Relaxed structures from a DFT study of perovskite KTaO3; (001) film at -2% biaxial strain

They can include metastable forms, forms that only their symmetry keeps from distorting, and reference structures, such as a clean host or a free molecule. Many lattices were held, and may come from another functional. Learned potentials proposed many of the starting structures, and made any amorphous part.

A crystal, started in the perovskite structure (KTaO3), loosely relaxed in PBEsol while clamped as a (001) film:
{"group": "Pmma", "cell": {"a": 7.814, "b": 3.907, "c": 4.038}, "sites": [["K", "2d", 0, 0.5, 0.5], ["O", "2a", 0, 0, 0], ["O", "2e", 0.25, 0, 0.504], ["O", "2f", 0.25, 0.5, 0.0101], ["Ta", "2e", 0.25, 0, 0.9814]]}

A crystal, started in the perovskite structure (KTaO3), relaxed in PBEsol while clamped as a (001) film:
{"group": "P4mm", "cell": {"a": 3.907, "c": 4.06}, "sites": [["K", "1b", 0.5, 0.5, 0.9924], ["O", "1a", 0, 0, 0.0115], ["O", "2c", 0, 0.5, 0.5143], ["Ta", "1a", 0, 0, 0.4804]]}

A crystal, started in the perovskite structure (KTaO3), relaxed in r2SCAN+rVV10 while clamped as a (001) film:
{"group": "P4mm", "cell": {"a": 3.902, "c": 4.049}, "sites": [["K", "1b", 0.5, 0.5, 0.9939], ["O", "1a", 0, 0, 0.0108], ["O", "2c", 0, 0.5, 0.5132], ["Ta", "1a", 0, 0, 0.4817]]}

A crystal, started in the perovskite structure (KTaO3), relaxed in LDA while clamped as a (001) film:
{"group": "P4mm", "cell": {"a": 3.878, "c": 4.013}, "sites": [["K", "1b", 0.5, 0.5, 0.9931], ["O", "1a", 0, 0, 0.0082], ["O", "2c", 0, 0.5, 0.5141], ["Ta", "1a", 0, 0, 0.4833]]}
